Relaxed surfaces of Ba2VTiO6 (I41/amd)

Miller indices refer to the conventional cell with roughly a = 7.9 Å, c = 15.9 Å. A slab's termination, or an adsorbate's site, needn't be the most stable one. Unless it was free, the lattice is the bulk crystal's, which may come from another functional.

A (101) slab (32 Ba, 96 O, 16 Ti and 16 V atoms, net moment 15.9 μB), relaxed in r2SCAN with the first 72 atoms held:
160
Lattice="7.953 0 0 0 17.7623 0 0 0 30.0366" pbc="T T F"
O 3.977 2.7 12.348
V 3.977 7.084 12.348
O 0 11.581 12.348
V 0 15.965 12.348
O 0 2.643 12.352
Ti 0 7.133 12.372
O 1.992 7.127 12.369
O 5.961 7.127 12.369
O 3.977 11.524 12.352
O 1.984 16.008 12.369
Ti 3.977 16.014 12.372
O 5.969 16.008 12.369
O 0 0 13.248
Ba 1.982 4.443 13.242
Ba 5.971 4.443 13.242
O 0 8.867 13.241
O 3.977 8.881 13.248
Ba 1.995 13.325 13.242
Ba 5.958 13.325 13.242
O 3.977 17.749 13.241
V 0 1.797 14.147
O 2.061 1.765 14.131
O 5.892 1.765 14.131
O 0 6.183 14.149
O 1.915 10.646 14.131
O 6.038 10.646 14.131
V 3.977 10.678 14.147
O 3.977 15.064 14.149
V 3.977 1.817 14.157
O 3.977 6.194 14.207
V 0 10.698 14.157
O 0 15.075 14.207
O 0 3.406 14.953
O 3.977 3.55 15.025
Ba 2.004 7.998 15.011
Ba 5.949 7.998 15.011
O 3.977 12.287 14.953
O 0 12.432 15.025
Ba 1.973 16.879 15.011
Ba 5.98 16.879 15.011
O 0 0.866 15.9
O 3.977 0.898 15.948
O 1.964 5.302 15.902
V 3.977 5.284 15.894
O 5.99 5.302 15.902
Ti 0 5.377 15.94
O 3.977 9.747 15.9
O 0 9.779 15.948
V 0 14.165 15.894
O 2.013 14.183 15.902
O 5.94 14.183 15.902
Ti 3.977 14.258 15.94
Ba 1.982 2.657 16.809
Ba 5.971 2.657 16.809
O 0 7.101 16.803
O 3.977 7.115 16.81
Ba 1.995 11.538 16.809
Ba 5.958 11.538 16.809
O 0 15.996 16.81
O 3.977 15.982 16.803
O 3.977 4.478 17.632
O 0 13.36 17.632
O 2.015 0.016 17.703
O 5.939 0.016 17.703
O 0 4.426 17.658
Ti 0 8.825 17.666
Ti 3.977 8.849 17.679
O 1.962 8.897 17.703
O 5.991 8.897 17.703
O 3.977 13.307 17.658
Ti 0 17.73 17.679
Ti 3.977 17.706 17.666
O 7.187 9.161 7.566
O 4.673 8.172 7.849
Ba 6.132 11.623 7.902
Ba 2.055 2.774 7.989
O 2.662 17.699 8.004
O 5.897 17.499 8.319
O 2.076 8.739 8.561
O 4.094 13.351 8.848
Ti 4.112 0.147 8.945
O 0.128 4.48 8.858
O 3.845 4.458 8.856
Ti 0.258 9.129 8.921
O 7.854 13.37 8.864
V 7.516 0.198 8.966
V 3.774 8.913 8.985
Ba 5.941 6.127 9.363
O 4.212 10.537 9.39
O 0.117 1.775 9.519
Ba 1.99 15.043 9.458
O 3.985 1.802 9.602
Ba 1.979 6.152 9.712
O 7.918 10.727 9.681
Ba 5.997 15.029 9.711
O 7.845 7.951 10.331
O 0.054 16.847 10.313
O 3.996 8 10.445
O 3.968 16.846 10.433
Ti 4.015 3.674 10.52
Ti 7.919 3.678 10.491
Ti 0.099 12.554 10.514
Ti 4.01 12.583 10.476
O 1.993 3.517 10.561
O 5.983 3.614 10.557
O 5.936 12.415 10.561
O 2.01 12.47 10.552
O 0.017 5.37 11.43
O 3.981 5.374 11.405
O 0.017 14.251 11.426
O 3.979 14.252 11.411
Ba 1.956 0.952 11.549
Ba 5.959 1.008 11.626
Ba 5.976 9.847 11.573
Ba 1.997 9.892 11.622
Ba 1.944 14.928 18.442
Ba 5.963 6.043 18.498
Ba 2.026 6.093 18.526
Ba 5.992 14.987 18.475
O 0.001 1.663 18.643
O 3.972 10.576 18.64
O 3.967 1.694 18.672
O 0 10.6 18.716
O 5.953 3.417 19.464
O 2.019 3.542 19.506
O 7.933 7.902 19.453
O 1.991 12.364 19.479
O 5.963 12.434 19.486
V 3.989 3.357 19.627
Ti 3.914 12.238 19.552
V 7.943 12.273 19.621
O 7.93 16.833 19.574
Ti 7.859 3.494 19.656
O 4.072 16.839 19.673
O 3.912 8.019 19.801
Ba 1.959 0.935 20.314
O 3.933 5.242 20.427
Ba 5.997 9.728 20.434
O 4.023 14.182 20.427
O 7.889 5.251 20.488
O 7.782 14.234 20.516
Ba 6.02 0.905 20.588
Ba 1.974 9.796 20.667
V 0.047 7.126 21.014
V 4.284 6.804 21.118
O 5.985 6.924 21.123
V 3.717 15.763 21.052
V 0.234 15.851 21.066
O 0.122 2.594 21.209
O 3.901 2.65 21.184
O 1.722 6.892 21.183
O 4.1 11.507 21.208
O 7.851 11.653 21.206
O 2.005 16.066 21.388
Ba 1.982 4.428 22.066
O 7.8 8.426 22.059
Ba 5.865 13.27 22.092
O 7.313 16.497 22.281
O 4.659 16.013 22.361
O 3.804 6.939 22.672

A (100) slab (32 Ba, 96 O, 16 Ti and 16 V atoms, net moment 16 μB), relaxed in r2SCAN with the first 64 atoms held:
160
Lattice="7.953 0 0 0 15.8824 0 0 0 31.7375" pbc="T T F"
O 0 0 13.88
V 0 2.01 13.88
O 2.061 1.974 13.88
V 3.977 2.032 13.88
O 5.892 1.974 13.88
O 0 3.809 13.88
O 3.977 3.971 13.88
O 1.964 5.929 13.88
V 3.977 5.91 13.88
O 5.99 5.929 13.88
Ti 0 6.013 13.88
O 0 7.941 13.88
O 3.977 7.957 13.88
Ti 0 9.869 13.88
Ti 3.977 9.897 13.88
O 1.962 9.95 13.88
O 5.991 9.95 13.88
O 3.977 11.912 13.88
O 0 12.073 13.88
V 0 13.873 13.88
O 1.984 13.92 13.88
Ti 3.977 13.927 13.88
O 5.969 13.92 13.88
O 3.977 15.867 13.88
O 0 5.932 15.842
O 3.977 5.968 15.796
O 0 9.953 15.844
Ba 1.973 0 15.853
Ba 5.98 0 15.853
O 0 1.962 15.865
O 3.977 2.012 15.893
Ba 1.982 3.971 15.875
Ba 5.971 3.971 15.875
Ba 2.004 7.941 15.884
Ba 5.949 7.941 15.884
O 3.977 9.903 15.873
Ba 1.995 11.912 15.862
Ba 5.958 11.912 15.862
O 0 13.909 15.942
O 3.977 13.873 15.895
O 0 0.015 17.857
O 3.977 0 17.857
Ti 3.977 1.928 17.857
Ti 0 1.955 17.857
O 2.015 2.009 17.857
O 5.939 2.009 17.857
O 0 3.971 17.857
O 3.977 4.132 17.857
V 3.977 5.931 17.857
Ti 0 5.986 17.857
O 1.992 5.979 17.857
O 5.961 5.979 17.857
O 0 7.926 17.857
O 3.977 7.941 17.857
O 1.915 9.915 17.857
O 6.038 9.915 17.857
V 0 9.973 17.857
V 3.977 9.951 17.857
O 3.977 11.75 17.857
O 0 11.912 17.857
V 0 13.851 17.857
O 2.013 13.87 17.857
O 5.94 13.87 17.857
Ti 3.977 13.954 17.857
O 0 2.025 7.889
O 3.977 2.023 7.921
O 0 13.906 7.882
Ba 1.993 15.748 7.914
Ba 5.96 15.748 7.914
Ba 1.983 3.862 8.017
Ba 5.97 3.862 8.017
O 3.977 14.053 7.987
V 0 13.63 9.53
O 0 4.14 9.643
O 3.977 4.348 9.551
Ti 3.977 13.652 9.693
O 0 0.048 9.784
Ti 3.977 1.807 9.836
Ti 0 1.866 9.809
O 2.005 2.037 9.824
O 5.948 2.037 9.824
O 1.956 5.99 9.809
O 5.997 5.99 9.809
O 3.977 7.928 9.794
O 3.977 11.803 9.797
O 0 11.964 9.838
O 3.977 0.015 9.865
O 1.82 9.921 9.886
O 6.133 9.921 9.886
O 1.841 13.933 9.865
O 6.113 13.933 9.865
V 3.977 6.119 10.043
O 0 7.932 9.978
V 0 9.834 10.037
V 3.977 9.905 9.986
Ti 0 6.061 10.069
O 0 2.012 11.827
O 3.977 2.062 11.813
O 3.977 9.899 11.836
Ba 1.994 3.916 11.873
Ba 5.959 3.916 11.873
O 0 5.917 11.894
O 3.977 5.985 11.858
Ba 2.005 7.972 11.868
Ba 5.949 7.972 11.868
O 0 9.943 11.919
Ba 1.981 11.96 11.851
Ba 5.972 11.96 11.851
O 3.977 13.854 11.877
Ba 1.975 15.835 11.896
Ba 5.978 15.835 11.896
O 0 13.935 12.117
O 3.977 5.994 19.62
O 3.977 2.002 19.819
Ba 2.002 7.894 19.842
Ba 5.951 7.894 19.842
O 3.977 13.859 19.843
Ba 1.972 0.03 19.869
Ba 5.981 0.03 19.869
O 0 1.958 19.901
Ba 1.996 4.019 19.886
Ba 5.958 4.019 19.886
O 0 5.913 19.86
O 0 10.003 19.924
O 3.977 9.953 19.911
Ba 1.983 11.858 19.865
Ba 5.97 11.858 19.865
O 0 13.926 19.88
V 3.977 1.893 21.7
Ti 3.977 14.002 21.668
V 0 14.061 21.695
V 0 1.964 21.751
O 3.977 15.873 21.76
O 2.156 1.979 21.852
O 5.797 1.979 21.852
O 0 3.861 21.94
O 3.977 4.023 21.899
O 2.136 5.992 21.873
O 5.817 5.992 21.873
O 0 7.956 21.873
Ti 0 9.748 21.902
Ti 3.977 9.807 21.929
O 1.972 9.979 21.914
O 5.981 9.979 21.914
O 2.021 13.932 21.928
O 5.932 13.932 21.928
O 0 15.869 21.944
Ti 0 5.711 22.045
O 3.977 7.989 21.953
O 3.977 12.081 22.094
V 3.977 5.688 22.208
O 0 12.289 22.187
Ba 1.993 11.803 23.721
Ba 5.96 11.803 23.721
O 0 6.112 23.751
Ba 1.983 7.807 23.824
Ba 5.97 7.807 23.824
O 0 9.964 23.816
O 3.977 9.966 23.848
O 3.977 5.965 23.855

A (101) slab (32 Ba, 96 O, 16 Ti and 16 V atoms, net moment 16 μB), relaxed in r2SCAN with the first 80 atoms held:
160
Lattice="7.953 0 0 0 17.7623 0 0 0 30.8262" pbc="T T F"
O 0 1.77 12.332
Ba 2.004 6.203 12.346
Ba 5.949 6.203 12.346
O 3.977 10.651 12.332
Ba 1.973 15.085 12.346
Ba 5.98 15.085 12.346
O 3.977 1.914 12.404
O 0 10.796 12.404
V 3.977 3.523 13.21
Ti 0 3.572 13.234
O 1.992 3.566 13.231
O 5.961 3.566 13.231
O 0 8.021 13.21
O 3.977 7.963 13.214
V 0 12.404 13.21
O 1.984 12.447 13.231
O 5.969 12.447 13.231
Ti 3.977 12.453 13.234
O 0 16.844 13.214
O 3.977 16.902 13.21
Ba 1.982 0.882 14.104
Ba 5.971 0.882 14.104
O 0 5.306 14.103
O 3.977 5.32 14.109
Ba 1.995 9.764 14.104
Ba 5.958 9.764 14.104
O 0 14.201 14.109
O 3.977 14.188 14.103
O 0 2.622 15.011
V 0 7.137 15.019
O 1.915 7.085 14.993
V 3.977 7.117 15.009
O 6.038 7.085 14.993
O 3.977 11.503 15.011
V 0 15.998 15.009
O 2.061 15.966 14.993
V 3.977 16.018 15.019
O 5.892 15.966 14.993
O 3.977 2.633 15.069
O 0 11.514 15.069
O 3.977 8.726 15.815
O 0 17.607 15.815
Ba 2.004 4.437 15.873
Ba 5.949 4.437 15.873
O 0 8.871 15.887
Ba 1.973 13.318 15.873
Ba 5.98 13.318 15.873
O 3.977 17.752 15.887
O 1.964 1.741 16.764
V 3.977 1.723 16.756
O 5.99 1.741 16.764
Ti 0 1.816 16.802
O 0 6.218 16.81
O 3.977 6.186 16.762
V 0 10.604 16.756
O 2.013 10.622 16.764
O 5.94 10.622 16.764
Ti 3.977 10.697 16.802
O 0 15.067 16.762
O 3.977 15.099 16.81
O 0 3.54 17.665
O 3.977 3.554 17.672
Ba 1.995 7.977 17.671
Ba 5.958 7.977 17.671
O 0 12.435 17.672
O 3.977 12.421 17.665
Ba 1.982 16.859 17.671
Ba 5.971 16.859 17.671
O 0 0.865 18.52
O 3.977 0.918 18.494
Ti 0 5.264 18.528
Ti 3.977 5.288 18.541
O 3.977 9.746 18.52
O 0 9.799 18.494
Ti 3.977 14.145 18.528
Ti 0 14.169 18.541
O 1.962 5.336 18.565
O 5.991 5.336 18.565
O 2.015 14.217 18.565
O 5.939 14.217 18.565
O 3.977 6.355 7.904
O 0 15.237 7.904
O 0 6.423 8.084
O 3.977 15.305 8.084
Ba 2.002 8.059 8.745
Ba 5.951 8.059 8.745
Ba 1.975 16.94 8.745
Ba 5.979 16.94 8.745
O 3.977 3.843 8.939
O 0 12.724 8.939
V 3.977 5.472 9.312
V 0 14.353 9.312
O 3.977 0.817 9.725
O 0 0.905 9.68
O 2.018 5.439 9.685
O 5.935 5.439 9.685
Ti 0 5.647 9.651
O 0 9.698 9.725
O 3.977 9.786 9.68
O 1.958 14.32 9.685
O 5.995 14.32 9.685
Ti 3.977 14.528 9.651
Ba 2.029 2.741 10.461
Ba 5.924 2.741 10.461
O 3.977 7.132 10.491
Ba 1.947 11.622 10.461
Ba 6.006 11.622 10.461
O 0 16.013 10.491
O 0 7.155 10.638
O 3.977 16.036 10.638
Ti 0 0.071 11.352
O 2.004 0.053 11.421
Ti 3.977 0.076 11.405
O 5.949 0.053 11.421
O 0 4.345 11.371
O 1.972 8.934 11.421
O 5.981 8.934 11.421
Ti 0 8.957 11.405
Ti 3.977 8.952 11.352
O 3.977 13.226 11.371
O 3.977 4.36 11.706
O 0 13.242 11.706
Ba 2.042 2.628 19.432
Ba 5.911 2.628 19.432
Ba 1.935 11.509 19.432
Ba 6.018 11.509 19.432
O 3.977 7.035 19.628
O 0 15.916 19.628
O 0 7.11 19.699
O 3.977 15.991 19.699
Ti 0 0.066 20.173
V 3.977 0.135 20.198
Ti 3.977 8.947 20.173
V 0 9.016 20.198
O 3.977 4.388 20.346
O 0 13.269 20.346
O 0 4.442 20.376
O 2.065 8.807 20.396
O 5.888 8.807 20.396
O 3.977 13.323 20.376
O 1.911 17.688 20.396
O 6.042 17.688 20.396
O 0 1.696 21.144
O 3.977 10.577 21.144
Ba 2.019 6.152 21.219
Ba 5.934 6.152 21.219
Ba 1.957 15.033 21.219
Ba 5.996 15.033 21.219
O 3.977 1.775 21.283
O 0 10.656 21.283
V 0 3.314 21.856
V 3.977 12.196 21.856
V 3.977 3.533 22.042
V 0 12.414 22.042
O 1.73 3.583 22.223
O 6.223 3.583 22.223
O 2.247 12.464 22.223
O 5.706 12.464 22.223
O 3.977 4.968 22.932
O 0 13.849 22.932

A (001) slab (16 Ba, 48 O, 8 Ti and 8 V atoms, net moment 8 μB), relaxed in r2SCAN with the first 39 atoms held:
80
Lattice="7.953 0 0 0 7.953 0 0 0 29.7698" pbc="T T F"
O 3.977 0 11.886
Ba 1.995 1.982 11.886
Ba 5.958 1.982 11.886
O 0 3.977 11.886
Ba 1.995 5.971 11.886
Ba 5.958 5.971 11.886
O 3.977 3.977 12.048
O 1.962 0 13.848
O 5.991 0 13.848
O 0 1.964 13.845
V 0 3.977 13.825
V 3.977 3.977 13.847
O 0 5.99 13.845
Ti 0 0 13.929
Ti 3.977 0 13.901
O 3.977 1.992 13.895
O 1.915 3.977 13.883
O 6.038 3.977 13.883
O 3.977 5.961 13.895
O 3.977 0 15.841
O 0 0 15.857
Ba 2.004 2.004 15.857
Ba 5.949 2.004 15.857
O 0 3.977 15.872
O 3.977 3.977 15.857
Ba 2.004 5.949 15.857
Ba 5.949 5.949 15.857
Ti 0 0 17.785
O 3.977 1.915 17.83
Ti 0 3.977 17.812
O 1.992 3.977 17.819
O 5.961 3.977 17.819
O 3.977 6.038 17.83
O 1.964 0 17.869
V 3.977 0 17.888
O 5.99 0 17.869
O 0 1.962 17.866
V 3.977 3.977 17.866
O 0 5.991 17.866
O 3.977 0 7.939
O 3.977 3.977 7.913
O 0 0 8.006
Ba 1.958 1.96 8.022
Ba 5.995 1.96 8.022
Ba 1.958 5.993 8.022
Ba 5.995 5.993 8.022
O 0 3.977 8.057
Ti 3.977 3.977 9.751
V 0 0 9.906
O 2 0 9.853
Ti 3.977 0 9.855
O 5.953 0 9.853
O 0 1.991 9.866
O 3.977 2.005 9.86
V 0 3.977 9.894
O 2.01 3.977 9.884
O 5.943 3.977 9.884
O 3.977 5.948 9.86
O 0 5.962 9.866
O 0 0 11.738
O 0 0 19.929
O 3.977 0 19.894
Ba 1.973 1.969 19.908
Ba 5.98 1.969 19.908
O 3.977 3.977 19.922
Ba 1.973 5.984 19.908
Ba 5.98 5.984 19.908
O 0 3.977 19.974
V 3.977 0 21.657
Ti 3.977 3.977 21.735
V 0 0 21.773
O 2.168 0 21.841
O 5.785 0 21.841
O 3.977 1.975 21.811
Ti 0 3.977 21.79
O 3.977 5.978 21.811
O 1.927 3.977 21.918
O 6.026 3.977 21.918
O 0 1.821 21.951
O 0 6.132 21.951

A (111) slab (32 Ba, 96 O, 16 Ti and 16 V atoms, net moment 16 μB), relaxed in r2SCAN with the first 68 atoms held:
160
Lattice="11.2473 0 0 5.6237 16.8486 0 0 0 29.0558" pbc="T T F"
Ba 5.624 0.946 12.51
O 8.435 0.924 12.526
O 2.812 0.953 12.536
O 5.624 9.363 12.531
Ba 8.458 9.363 12.531
O 11.247 9.363 12.531
Ba 14.037 9.363 12.531
Ba 11.247 0.931 12.552
O 7.081 15.475 13.149
Ti 2.812 2.782 13.184
V 8.435 2.854 13.209
O 4.236 7.006 13.168
O 7.012 7.003 13.168
O 9.79 7.016 13.246
O 12.65 7.045 13.199
Ti 5.624 11.18 13.174
V 11.247 11.257 13.202
O 9.859 15.415 13.201
O 12.635 15.418 13.203
O 15.468 15.467 13.204
O 11.247 12.953 13.802
Ba 14.059 13.109 13.848
O 2.812 4.681 13.856
Ba 5.615 4.681 13.856
O 8.435 4.681 13.856
Ba 11.256 4.681 13.856
Ba 8.435 13.103 13.865
O 5.624 13.258 13.91
O 1.403 2.318 14.514
O 9.79 2.347 14.466
O 4.236 2.357 14.544
O 7.012 2.36 14.544
V 8.435 6.509 14.503
Ti 2.812 6.581 14.529
O 9.844 10.744 14.508
O 4.235 10.796 14.511
O 7.011 10.794 14.509
V 5.624 14.954 14.511
Ti 11.247 15.031 14.538
O 12.705 10.737 14.564
O 0 0 15.181
Ba 2.79 0 15.181
O 5.624 0 15.181
Ba 8.458 0 15.181
O 2.812 8.41 15.176
Ba 5.624 8.417 15.202
O 8.435 8.439 15.187
Ba 11.247 8.432 15.161
Ti 5.624 1.817 15.825
O 7.081 6.112 15.799
Ti 8.435 10.268 15.834
O 7.027 14.531 15.849
O 9.86 14.492 15.819
O 12.636 14.489 15.819
V 11.247 1.894 15.852
O 4.221 6.105 15.855
O 9.859 6.053 15.852
O 12.635 6.055 15.854
V 14.059 10.339 15.86
O 15.413 14.502 15.897
O 11.247 3.591 16.453
Ba 2.812 3.746 16.498
Ba 8.435 3.74 16.515
Ba 5.633 12.167 16.507
O 8.435 12.167 16.507
Ba 11.238 12.167 16.507
O 14.059 12.167 16.507
O 5.624 3.895 16.561
O 16.372 16.11 7.915
O 11.667 16.357 7.955
Ba 14.163 14.976 8.458
O 9.784 4.237 9.346
O 8.136 11.652 9.284
O 15.137 12.823 9.262
Ti 11.239 0.008 9.397
V 5.665 0.172 9.419
O 1.469 4.222 9.432
Ba 5.498 9.971 9.547
O 11.248 1.858 9.592
O 5.679 2.073 9.583
Ba 2.724 1.961 9.862
Ba 8.522 1.986 9.883
O 14.248 10.336 9.988
Ti 11.215 3.685 10.213
O 7.086 16.368 10.389
O 9.92 16.467 10.401
O 5.711 5.289 10.523
O 15.452 16.401 10.466
O 12.671 16.529 10.464
O 4.325 7.861 10.612
O 7.072 8.061 10.649
Ti 14.195 11.956 10.589
V 5.659 3.603 10.703
O 11.205 6.679 10.833
V 8.396 12.231 10.795
Ba 2.796 5.778 11.022
Ba 8.471 5.756 11.003
O 8.418 13.957 11.013
Ba 5.563 14.022 11.146
O 13.939 14.221 11.16
Ba 11.279 14.014 11.27
O 4.215 3.268 11.74
O 9.79 11.657 11.667
O 7.078 3.253 11.781
O 9.858 3.319 11.838
Ti 5.682 7.63 11.768
O 7.025 11.683 11.768
O 12.653 11.79 11.797
O 1.458 3.261 11.901
O 4.324 11.788 11.882
V 8.407 15.906 11.865
Ti 14.081 15.896 11.976
V 11.203 7.585 12.242
V 13.916 13.95 17.025
O 6.996 1.505 17.113
Ti 11.183 5.605 17.095
O 12.554 9.818 17.143
O 9.726 9.912 17.135
V 5.713 5.602 17.209
O 1.506 1.369 17.273
O 9.989 1.397 17.291
O 4.24 9.895 17.308
O 6.988 9.883 17.262
Ti 8.389 13.862 17.34
O 4.273 1.474 17.497
Ba 5.539 15.784 17.766
O 11.213 7.357 17.857
Ba 2.786 7.632 17.921
O 8.505 15.902 17.878
O 14.105 16.061 17.868
O 5.619 7.612 17.979
Ba 8.459 7.434 18.148
V 2.828 0.722 18.207
V 5.625 9.326 18.22
Ba 11.324 15.521 18.325
O 9.904 5.019 18.368
O 6.858 5.222 18.402
O 6.949 13.502 18.377
Ti 8.144 0.961 18.479
O 12.672 4.893 18.525
O 4.167 5.189 18.529
Ti 11.335 9.154 18.53
O 9.74 13.415 18.479
O 13.118 13.659 18.452
Ba 8.392 11.264 19.328
Ba 11.483 2.649 19.359
O 8.488 2.774 19.362
Ba 5.646 2.957 19.434
O 6.843 0.616 19.62
V 2.808 4.995 19.639
O 12.548 8.787 19.722
O 9.897 9.184 19.69
O 5.913 9.932 19.718
O 2.486 0.972 19.783
Ti 9.081 4.587 19.989
O 3.049 3.55 20.411
O 8.605 6.202 20.49
O 2.527 6.28 20.646
O 10.519 4.338 20.961
Ba 11.158 7.021 21.036
